Computed properties of Y4Ni3PdSi2 (Cm)

Y4Ni3PdSi2 was modelled from Y2Ni2Si (Immm; itself a constructed crystal) by replacing 25% of the Ni by Pd in an ordered pattern.

How was it computed?
VASP relaxed the cell in r2SCAN, with PBE PAW potentials (Si, Ni, Y_sv, Pd), a 450 eV cutoff, Gaussian smearing of 0.1 eV. A copy was also relaxed with PBEsol (VASP).

Computing times, on virtual CPUs of a shared Intel Xeon server
Method | k-points | One run
r2SCAN (VASP) | 6×6×5 | not given
r2SCAN (GPAW) | 6×6×5 | 6 min on 8 CPUs
PBEsol (VASP) | 6×6×5 | not given
MS-B86bl (VASP) | 6×6×5 | not given
One run is the wall time to compute the 10-atom cell from scratch, at fixed geometry with those k-points, plus any analysis of its bands, orbitals and charges, which differs between methods.

The properties listed below are for a state with no moment on Ni. The density of states is a broadened average over interpolated bands, and can be 20% or more from the value at the Fermi level itself.

What does the calculation predict?
Method | Formation energy (eV/atom) | Volume per atom (Å³) | Density of states within 0.4 eV of E_F (states/eV per atom)
r2SCAN | −0.729 | 18.36 | 0.64
PBEsol | −0.747 | 17.88 | 0.69

It has no band gap in r2SCAN, and the states at the Fermi level are mainly Y d and Ni d.

What is known of its stability?
At 0 K, the machine-learned potential PET-OMat-S finds no imaginary vibration in a supercell of 80 atoms. Its r2SCAN energy of mixing from Y2Ni2Si and Y2Pd2Si in the Immm structure is +3 meV/atom.

Where are the atoms?
The crystal is monoclinic (Cm). Its primitive cell in JSON:
{"lattice_angstrom": [[-2.0471, 2.6412, -4.2433], [2.0471, -2.6412, -4.2433], [-4.0962, -5.284, 0.0]], "species": ["Si", "Si", "Pd", "Ni", "Ni", "Ni", "Y", "Y", "Y", "Y"], "fractional": [[0.7389, 0.2611, 0.7474], [0.251, 0.749, 0.2617], [0.1301, 0.8699, 0.8696], [0.6247, 0.3753, 0.3742], [0.3797, 0.6203, 0.6212], [0.8732, 0.1268, 0.1274], [0.7032, 0.6856, 0.0053], [0.189, 0.2043, 0.494], [0.3144, 0.2968, 0.0053], [0.7957, 0.811, 0.494]]}